Relaxed surfaces of PdCa7Zn8O16 (Pmn21)

Miller indices refer to the conventional cell with roughly a = 6.3 Å, b = 21.5 Å, c = 5.6 Å. A slab's termination, or an adsorbate's site, needn't be the most stable one. Unless it was free, the lattice is the bulk crystal's, which may come from another functional.

A (130) slab (42 Ca, 96 O, 6 Pd and 48 Zn atoms), relaxed in r2SCAN with the first 72 atoms held:
192
Lattice="5.6392 0 0 0 28.6238 0 0 0 28.8285" pbc="T T F"
Zn 0.904 4.161 11.822
Zn 2.146 11.277 11.82
Zn 0.806 18.407 11.842
Zn 2.108 25.549 11.856
Zn 4.944 1.257 12.241
Zn 3.724 8.355 12.328
Zn 4.929 15.537 12.269
Zn 3.625 22.696 12.265
O 4.085 10.266 12.709
O 4.132 2.998 12.818
Ca 4.935 12.507 12.814
O 4.277 17.327 12.78
Ca 3.594 19.672 12.828
O 4.281 24.478 12.797
Ca 4.946 26.82 12.839
Pd 4.279 5.141 13.021
O 0.615 0.185 13.184
O 2.092 7.514 13.187
O 0.631 14.473 13.205
O 2.281 21.642 13.194
O 3.45 0.087 13.27
O 4.912 7.046 13.287
O 3.434 14.375 13.291
O 5.101 21.541 13.281
Pd 1.459 9.419 13.453
Ca 2.126 16.364 13.636
Ca 0.775 23.512 13.646
Ca 2.116 2.053 13.66
O 1.313 11.562 13.656
O 1.461 18.706 13.678
O 1.457 25.857 13.694
O 1.265 4.294 13.765
Zn 0.904 6.205 14.146
Zn 2.124 13.303 14.233
Zn 0.806 20.488 14.209
Zn 2.109 27.647 14.206
Zn 4.927 17.635 14.619
Zn 3.625 24.777 14.632
Zn 4.966 3.282 14.655
Zn 3.724 10.399 14.653
Ca 4.946 0.272 15.2
O 4.132 5.067 15.172
Ca 3.511 7.41 15.22
O 4.19 12.246 15.163
Ca 4.935 14.608 15.204
O 4.277 19.419 15.16
Ca 3.598 21.751 15.194
O 4.275 26.565 15.156
O 2.092 9.44 15.377
O 0.632 16.578 15.549
O 0.624 2.205 15.602
O 3.443 16.515 15.604
O 5.101 23.623 15.648
O 2.281 23.721 15.558
O 3.452 2.142 15.657
O 4.912 9.28 15.829
Ca 2.116 4.111 16.002
O 1.37 6.474 16.043
Ca 0.691 11.31 15.986
O 1.313 13.652 16.034
Ca 2.126 18.447 16.006
O 1.456 20.778 16.05
Ca 0.779 25.592 16.012
O 1.457 27.924 16.046
Zn 2.108 1.085 16.587
Zn 0.904 8.321 16.553
Zn 2.146 15.437 16.551
Zn 0.806 22.567 16.574
Zn 4.944 5.417 16.973
Zn 4.929 19.697 17
Zn 3.625 26.856 16.997
Zn 3.724 12.515 17.06
Zn 3.714 4.29 7.921
Zn 4.773 11.459 7.876
Zn 3.744 18.604 7.86
Zn 4.734 25.801 7.899
O 4.16 13.192 8.03
O 4.369 20.334 8.05
O 4.474 5.981 8.076
O 3.971 27.489 8.118
Ca 4.873 8.257 8.188
Ca 3.53 15.427 8.201
Ca 4.984 22.58 8.206
Pd 4.202 0.922 8.313
O 0.565 10.393 8.387
O 2.298 17.55 8.365
O 0.552 24.746 8.38
O 2 3.612 8.527
O 4.753 2.794 8.559
O 3.466 10.174 8.564
O 5.028 17.314 8.565
O 3.472 24.486 8.573
Pd 1.288 5.509 8.851
Ca 2.069 12.253 8.877
Ca 0.804 19.37 8.894
Ca 2.033 26.533 8.932
O 1.139 7.532 9.038
O 1.579 14.555 8.97
O 1.294 21.713 8.971
O 1.068 0.143 9.157
Zn 0.935 2.082 9.175
Zn 2 9.217 9.3
Zn 0.859 16.314 9.279
Zn 2.016 23.469 9.29
Zn 4.915 13.484 9.886
Zn 3.633 20.616 9.902
Zn 3.81 6.238 9.968
Zn 5.008 27.793 9.953
O 4.232 8.08 10.449
O 4.238 15.232 10.44
O 4.298 22.375 10.434
O 4.083 0.906 10.48
Ca 4.917 10.407 10.548
Ca 3.59 17.547 10.531
Ca 4.937 24.699 10.545
Ca 3.459 3.217 10.564
O 2.182 5.378 10.655
O 3.419 12.336 10.836
O 0.602 12.412 10.793
O 2.294 19.554 10.802
O 5.109 19.44 10.889
O 0.607 26.625 10.897
O 3.441 26.609 10.91
O 4.957 5.105 11.127
O 1.356 2.348 11.273
Ca 0.73 7.221 11.293
O 1.333 9.528 11.288
Ca 2.1 14.306 11.253
O 1.437 16.634 11.26
Ca 0.796 21.45 11.255
O 1.472 23.772 11.267
Ca 2.072 28.593 11.26
O 4.08 14.407 17.433
Ca 4.968 16.692 17.521
O 4.258 -0.002 17.587
Ca 4.918 2.333 17.587
O 4.136 7.118 17.619
O 4.273 21.464 17.58
Ca 3.608 23.808 17.581
Pd 4.28 9.234 17.767
O 0.588 4.357 17.947
O 2.094 11.682 17.914
O 0.612 18.669 17.918
O 2.287 25.818 17.947
O 3.416 4.251 18.027
O 4.897 11.175 18.021
O 3.419 18.525 18.03
O 5.113 25.708 18.033
Pd 1.468 13.594 18.169
Ca 2.073 6.235 18.323
Ca 2.13 20.512 18.297
Ca 0.766 27.706 18.307
O 1.412 1.412 18.412
O 1.314 15.702 18.378
O 1.473 22.875 18.409
O 1.359 8.457 18.453
Zn 0.899 10.306 18.783
Zn 2.096 3.163 18.938
Zn 0.792 24.629 18.947
Zn 2.403 17.266 19.117
Zn 3.746 14.506 19.409
Zn 4.875 21.799 19.538
Zn 3.669 0.326 19.558
Zn 4.785 7.395 19.658
O 4.007 9.159 19.832
O 4.212 16.389 19.778
O 4.381 2.091 19.861
Ca 4.88 4.389 19.949
Ca 3.511 11.471 19.904
Ca 4.98 18.791 19.879
O 4.145 23.554 19.855
Ca 3.617 25.896 19.938
O 2.064 13.651 20.12
O 0.622 6.425 20.349
O 0.694 20.76 20.259
O 2.204 27.941 20.27
O 3.357 6.217 20.508
O 3.421 20.525 20.464
O 5.115 27.708 20.475
Ca 0.7 1.203 20.633
Ca 2.032 8.352 20.604
Ca 0.538 15.481 20.553
Ca 2.197 22.67 20.62
O 1.458 10.635 20.673
Zn 0.698 12.331 20.662
O 4.834 13.376 20.65
O 1.321 3.427 20.783
O 1.324 17.703 20.758
O 1.557 24.92 20.787
Zn 1.987 19.44 20.939
Zn 1.933 5.149 21.015
Zn 0.921 26.648 20.976

A (010) slab (14 Ca, 32 O, 2 Pd and 16 Zn atoms), relaxed in r2SCAN:
64
Lattice="5.6392 0 0 0 6.3001 0 0 0 36.0987" pbc="T T F"
O 4.931 1.678 7.609
O 4.931 4.622 7.609
Ca 3.686 0 8.37
Zn 0.747 1.621 8.785
Pd 4.253 3.15 8.759
Zn 0.747 4.679 8.785
O 1.586 0 9.483
O 1.384 3.15 9.844
O 4.166 1.556 10.285
O 4.166 4.744 10.285
Zn 4.834 0 11.246
Zn 4.918 3.15 11.245
Ca 2.125 1.59 11.46
Ca 2.125 4.71 11.46
O 0.628 0 12.53
O 0.612 3.15 12.642
O 3.432 0 12.765
O 3.432 3.15 12.763
Ca 4.937 1.578 13.861
Ca 4.937 4.722 13.861
Zn 2.071 0 14.134
Zn 2.071 3.15 14.141
O 1.427 1.567 15.136
O 1.427 4.733 15.136
O 4.285 0 15.589
O 4.285 3.15 15.593
Zn 3.636 1.574 16.581
Zn 3.636 4.727 16.581
Ca 0.779 0 16.876
Ca 0.777 3.15 16.873
O 2.284 1.575 17.973
O 2.284 4.725 17.973
O 5.104 1.575 18.125
O 5.104 4.725 18.125
Ca 3.597 0 19.225
Ca 3.598 3.15 19.223
Zn 0.817 1.577 19.518
Zn 0.817 4.724 19.518
O 1.466 0 20.505
O 1.466 3.15 20.509
O 4.247 1.583 20.963
O 4.247 4.717 20.963
Zn 4.891 0 21.957
Zn 4.89 3.15 21.965
Ca 2.118 1.572 22.238
Ca 2.118 4.728 22.238
O 0.612 0 23.336
O 0.612 3.15 23.334
O 3.432 0 23.456
O 3.447 3.15 23.569
Ca 4.945 1.56 24.639
Ca 4.945 4.74 24.639
Zn 2.098 0 24.854
Zn 2.015 3.15 24.853
O 1.347 1.594 25.814
O 1.347 4.706 25.814
O 4.203 0 26.255
O 4.406 3.15 26.615
Pd 1.433 0 27.34
Zn 3.567 1.529 27.313
Zn 3.567 4.771 27.313
Ca 0.867 3.15 27.729
O 2.112 1.472 28.49
O 2.112 4.828 28.49

A (021) slab (42 Ca, 96 O, 6 Pd and 48 Zn atoms), relaxed in r2SCAN with the first 76 atoms held:
192
Lattice="6.3001 0 0 0 24.2756 0 0 0 29.8373" pbc="T T F"
Zn 0 10.668 12.281
Zn 3.15 10.688 12.293
Zn 0 22.782 12.288
Zn 3.15 22.836 12.34
Zn 1.576 7.826 12.504
Zn 4.724 7.826 12.504
Zn 1.602 19.862 12.562
Zn 4.698 19.862 12.562
O 1.458 17.879 12.863
O 4.842 17.879 12.863
O 1.576 5.779 13.096
O 4.724 5.779 13.096
O 3.15 20.742 13.431
Ca 1.572 0.89 13.54
Ca 4.728 0.89 13.54
O 0 8.396 13.543
O 3.15 8.407 13.543
Ca 1.559 13.019 13.524
Ca 4.741 13.019 13.524
O 0 14.844 13.521
O 0 20.575 13.462
Zn 1.574 3.911 13.634
Zn 4.726 3.911 13.634
O 0 2.726 13.746
O 3.15 14.913 13.675
O 3.15 2.732 13.755
Zn 1.548 16.059 13.751
Zn 4.752 16.059 13.751
O 0 11.29 14.125
O 3.15 11.32 14.14
O 0 23.437 14.111
O 3.15 23.504 14.156
Ca 0 6.266 14.834
Ca 3.15 6.264 14.838
Ca 0 18.478 14.779
Ca 1.578 9.62 14.936
Ca 4.722 9.62 14.936
Ca 1.591 21.776 14.934
Ca 4.709 21.776 14.934
O 1.692 16.939 15.554
O 4.608 16.939 15.554
Pd 3.15 18.344 15.576
O 1.574 4.587 15.655
O 4.726 4.587 15.655
O 1.567 13.203 15.898
O 4.733 13.203 15.898
O 1.566 1.032 16.043
O 4.734 1.032 16.043
Ca 3.15 15.021 16.149
O 1.583 19.718 16.132
O 4.717 19.718 16.132
Ca 0 2.878 16.245
Ca 3.15 2.88 16.242
O 1.584 7.48 16.242
O 4.716 7.48 16.242
Zn 0 11.931 16.171
Zn 3.15 12.005 16.186
Zn 0 24.113 16.153
Zn 3.15 24.135 16.163
O 0 10.058 16.654
O 3.15 10.133 16.683
Pd 0 14.441 16.712
O 0 22.235 16.682
O 3.15 22.264 16.699
Zn 0 8.048 17.274
Zn 3.15 8.068 17.287
Zn 0 20.162 17.281
Zn 3.15 20.216 17.334
Zn 1.576 5.206 17.497
Zn 4.724 5.206 17.497
Zn 1.602 17.242 17.555
Zn 4.698 17.242 17.555
O 1.458 15.259 17.856
O 4.842 15.259 17.856
O 1.576 3.159 18.09
O 4.724 3.159 18.09
Zn 1.577 10.119 7.835
Zn 4.724 10.119 7.835
O 1.356 20.391 7.936
O 4.944 20.391 7.936
Zn 1.665 22.193 7.928
Zn 4.635 22.193 7.928
O 1.576 8.322 8.254
O 4.724 8.322 8.254
O 3.15 23.275 8.294
O 0 10.978 8.498
O 3.15 10.993 8.489
O 0 17.419 8.454
Zn 1.575 6.468 8.642
Zn 4.725 6.468 8.642
Zn 1.555 18.643 8.556
Zn 4.745 18.643 8.556
O 0 23.025 8.583
O 0 5.259 8.728
O 3.15 5.258 8.731
Ca 1.55 15.675 8.735
Ca 4.75 15.675 8.735
O 3.15 17.454 8.695
Ca 1.574 3.46 8.815
Ca 4.726 3.46 8.815
O 0 1.925 9.199
O 3.15 1.947 9.206
O 0 14.08 9.165
O 3.15 14.126 9.203
Ca 1.576 0.179 9.788
Ca 4.724 0.179 9.788
Ca 1.577 12.389 9.773
Ca 4.723 12.389 9.773
Ca 0 20.932 9.876
Ca 0 8.755 9.954
Ca 3.15 8.753 9.959
O 1.713 19.49 10.585
O 4.587 19.49 10.585
Pd 3.15 20.914 10.581
O 1.575 7.111 10.69
O 4.725 7.111 10.69
O 1.568 15.852 11.008
O 4.732 15.852 11.008
Ca 3.15 17.672 11.136
O 1.603 22.306 11.149
O 4.697 22.306 11.149
Zn 0 2.415 11.19
Zn 3.15 2.431 11.191
O 1.569 3.658 11.168
O 4.731 3.658 11.168
Zn 0 14.538 11.177
Zn 3.15 14.615 11.197
Ca 0 5.465 11.31
Ca 3.15 5.464 11.309
O 1.584 9.995 11.311
O 4.716 9.995 11.311
O 0 12.648 11.618
O 0 0.537 11.689
O 3.15 0.573 11.702
O 3.15 12.721 11.661
Pd 0 17.066 11.747
O 0 12.226 18.434
O 0 5.835 18.527
O 3.15 5.844 18.527
Ca 1.558 10.419 18.484
Ca 4.742 10.419 18.484
O 0 17.921 18.525
O 3.15 18.09 18.478
Ca 1.572 22.542 18.461
Ca 4.728 22.542 18.461
O 0 0.051 18.646
Zn 1.573 1.286 18.555
Zn 4.727 1.286 18.555
O 3.15 0.059 18.652
O 3.15 12.265 18.669
Zn 1.581 13.447 18.681
Zn 4.719 13.447 18.681
O 0 8.766 19.097
O 3.15 8.783 19.109
O 0 20.843 19.091
O 3.15 20.908 19.13
Ca 1.569 7.115 19.828
Ca 4.731 7.115 19.828
Ca 1.58 19.219 19.837
Ca 4.72 19.219 19.837
Ca 3.15 3.513 19.946
Ca 0 3.517 19.952
Ca 0 15.68 19.982
O 1.575 1.789 20.584
O 4.725 1.789 20.584
O 1.53 13.94 20.65
O 4.77 13.94 20.65
Ca 0 0.253 20.966
Ca 3.15 0.255 20.964
O 1.57 10.639 21.038
O 4.73 10.639 21.038
Zn 3.15 9.388 21.134
Ca 3.15 12.331 21.086
Pd 0 12.394 21.057
Pd 3.15 15.285 21.065
O 1.566 22.705 21.082
O 4.734 22.705 21.082
Zn 0 9.436 21.152
Zn 0 21.489 21.158
Zn 3.15 21.508 21.152
O 1.571 4.901 21.28
O 4.729 4.901 21.28
O 1.565 16.891 21.422
O 4.735 16.891 21.422
O 0 7.574 21.537
O 3.15 7.555 21.541
O 0 19.6 21.535
O 3.15 19.63 21.53
Zn 3.15 5.746 21.938
Zn 0 5.769 21.944
Zn 3.15 17.835 21.954
Zn 0 17.824 22.054

A (031) slab (42 Ca, 96 O, 6 Pd and 48 Zn atoms), relaxed in r2SCAN with the first 66 atoms held:
192
Lattice="6.3001 0 0 0 27.3552 0 0 0 28.3144" pbc="T T F"
O 1.584 4.594 11.941
O 4.716 4.594 11.941
Ca 0 15.674 12.511
Ca 1.572 22.476 12.514
Ca 4.728 22.476 12.514
O 1.567 10.283 12.648
O 4.733 10.283 12.648
Zn 0 8.983 12.685
Zn 3.15 9.053 12.712
Zn 1.576 2.129 12.761
Zn 4.724 2.129 12.761
O 0 7.053 12.817
O 0 20.672 12.759
O 3.15 20.729 12.815
O 3.15 7.121 12.859
O 1.576 0.008 12.969
O 4.724 0.008 12.969
O 1.692 14.019 12.992
O 4.608 14.019 12.992
Zn 0 4.963 13.06
Zn 3.15 4.981 13.076
O 0 24.243 13.051
O 3.15 24.247 13.062
Ca 3.15 12.025 13.227
Zn 1.574 25.429 13.157
Zn 4.726 25.429 13.157
Pd 3.15 15.397 13.27
Ca 1.591 18.889 13.265
Ca 4.709 18.889 13.265
Pd 0 11.352 13.675
O 0 2.499 13.887
O 3.15 2.51 13.888
O 1.583 16.647 14.067
O 4.717 16.647 14.067
Ca 1.559 7.049 14.712
Ca 4.741 7.049 14.712
Ca 0 0.169 14.767
Ca 3.15 0.167 14.771
O 1.458 11.947 14.949
O 4.842 11.947 14.949
Zn 0 20.964 14.89
Zn 3.15 20.984 14.904
O 0 5.239 14.987
O 3.15 5.266 15.007
O 0 8.843 15.042
Zn 1.602 13.952 15.015
Zn 4.698 13.952 15.015
O 1.566 22.158 15
O 4.734 22.158 15
O 0 19.02 15.068
O 3.15 19.046 15.09
O 3.15 8.883 15.206
Zn 0 16.873 15.278
Zn 3.15 16.916 15.34
O 1.574 25.724 15.267
O 4.726 25.724 15.267
Ca 1.578 3.448 15.48
Ca 4.722 3.448 15.48
Zn 1.548 9.996 15.49
Zn 4.752 9.996 15.49
Ca 0 23.936 15.536
Ca 3.15 23.939 15.533
O 0 14.489 16.03
O 3.15 14.658 16.03
O 1.584 1.106 16.373
O 4.716 1.106 16.373
O 4.678 7.534 7.812
O 1.551 13.66 8.203
O 4.773 13.663 8.204
Zn 0.007 12.352 8.268
Ca 0.005 18.784 8.301
Ca 1.574 25.903 8.335
Ca 4.725 25.924 8.343
Zn 4.706 5.579 8.414
O 0 24.237 8.412
O 3.149 24.242 8.421
Zn 6.031 8.642 8.541
Zn 3.43 8.76 8.534
O 0.036 10.497 8.476
Zn 3.16 12.508 8.523
O 1.796 17.541 8.529
O 4.512 17.544 8.528
O 3.165 0.301 8.572
O 6.282 0.301 8.572
O 1.57 3.384 8.615
O 4.72 3.564 8.623
Zn 1.577 5.242 8.56
O 3.18 10.628 8.56
Ca 3.158 15.479 8.618
Zn 1.574 1.526 8.706
Zn 4.723 1.657 8.663
Pd 3.153 18.988 8.721
Ca 1.581 22.598 8.98
Ca 4.719 22.602 8.979
Pd 0.013 14.768 9.195
O 1.547 20.307 9.407
O 4.758 20.309 9.406
O 0.051 5.891 9.493
O 3.09 5.865 9.533
Ca 6.279 3.637 10.35
Ca 1.564 10.476 10.267
Ca 3.163 3.629 10.36
Ca 4.77 10.59 10.363
O 1.484 15.432 10.45
O 4.839 15.44 10.447
O 3.155 8.717 10.523
O 6.299 8.687 10.515
Zn 1.667 17.368 10.529
Zn 4.64 17.375 10.528
O 0.006 12.351 10.633
Zn 0.001 24.502 10.616
Zn 3.149 24.505 10.621
O 1.574 25.668 10.643
O 0.001 22.556 10.664
O 3.15 22.557 10.673
O 4.726 25.662 10.652
O 1.573 1.794 10.845
O 4.725 1.811 10.829
O 3.163 12.415 10.756
Zn 0.001 20.3 10.819
Zn 3.151 20.331 10.872
Ca 1.58 6.962 11.017
Ca 4.716 6.951 11.013
Ca 3.153 0.127 11.144
Ca 6.296 0.127 11.145
Zn 1.543 13.478 11.075
Zn 4.769 13.505 11.073
O 0.004 18.154 11.343
O 3.153 18.271 11.5
Ca 4.728 18.921 16.946
Zn 0.004 5.575 17.012
Ca 1.57 18.909 16.955
Ca 0 12.074 17.056
Zn 3.146 5.614 17.181
O 1.552 6.794 17.152
O 4.748 6.786 17.156
O 6.299 17.215 17.189
O 3.149 17.266 17.246
Zn 1.579 25.903 17.231
Zn 4.724 25.908 17.197
O 0.003 3.64 17.323
O 3.147 3.639 17.312
O 1.672 10.43 17.418
O 4.628 10.43 17.417
O 3.166 20.739 17.404
O 6.281 20.732 17.399
O 1.573 23.861 17.413
Zn 0.016 1.504 17.48
Zn 3.135 1.544 17.486
O 4.725 23.889 17.472
Pd 3.15 11.828 17.642
Zn 1.571 21.895 17.553
Zn 4.724 21.944 17.643
Ca 3.151 8.686 17.731
Ca 1.601 15.327 17.705
Ca 4.698 15.328 17.704
Pd 0.001 7.952 18.237
O 6.268 26.518 18.229
O 1.653 13.156 18.296
O 4.647 13.156 18.296
O 3.188 26.481 18.261
Ca 4.739 3.643 19.138
Ca 1.56 3.588 19.171
Ca 0.102 23.828 19.347
Ca 3.033 23.844 19.343
O 6.299 15.38 19.387
Zn 3.149 17.327 19.399
Zn 6.298 17.299 19.364
O 3.156 1.785 19.464
O 6.295 1.777 19.452
O 1.503 8.496 19.496
O 4.799 8.5 19.496
O 3.149 15.434 19.452
O 1.562 18.634 19.492
O 4.735 18.632 19.492
Ca 4.724 0.236 19.61
O 3.153 5.459 19.573
Zn 0 13.438 19.589
O 1.571 22.02 19.615
Zn 1.596 10.616 19.707
Zn 4.704 10.617 19.708
Zn 3.15 13.443 19.694
Ca 3.152 20.393 19.732
Ca 6.293 20.388 19.74
O 4.721 22.097 19.714
Ca 1.574 27.254 19.734
Zn 1.54 6.578 19.763
Zn 4.762 6.586 19.77
O 0.001 5.304 19.851
O 0 11.568 20.038
O 3.149 11.536 20.387
O 1.554 25.184 20.372
